Relaxed crystal structures

Hf3ZrN4 (Pm-3m), relaxed in PBE:
{"group": "Pm-3m", "cell": {"a": 4.56}, "sites": [["Zr", "1a", 0, 0, 0], ["Hf", "3c", 0, 0.5, 0.5], ["N", "1b", 0.5, 0.5, 0.5], ["N", "3d", 0.5, 0, 0]]}

Hf3ZrN4 (P-6m2), relaxed in PBE:
{"group": "P-6m2", "cell": {"a": 3.193, "c": 10.759}, "sites": [["Zr", "1e", "2/3", "1/3", 0], ["Hf", "1d", "1/3", "2/3", 0.5], ["Hf", "2g", 0, 0, 0.251], ["N", "2h", "1/3", "2/3", 0.1337], ["N", "2i", "2/3", "1/3", 0.3694]]}

HfZrIr6 (P4/mmm), relaxed in r2SCAN:
{"group": "P4/mmm", "cell": {"a": 3.951, "c": 7.887}, "sites": [["Hf", "1a", 0, 0, 0], ["Zr", "1b", 0, 0, 0.5], ["Ir", "1c", 0.5, 0.5, 0], ["Ir", "1d", 0.5, 0.5, 0.5], ["Ir", "4i", 0, 0.5, 0.2488]]}
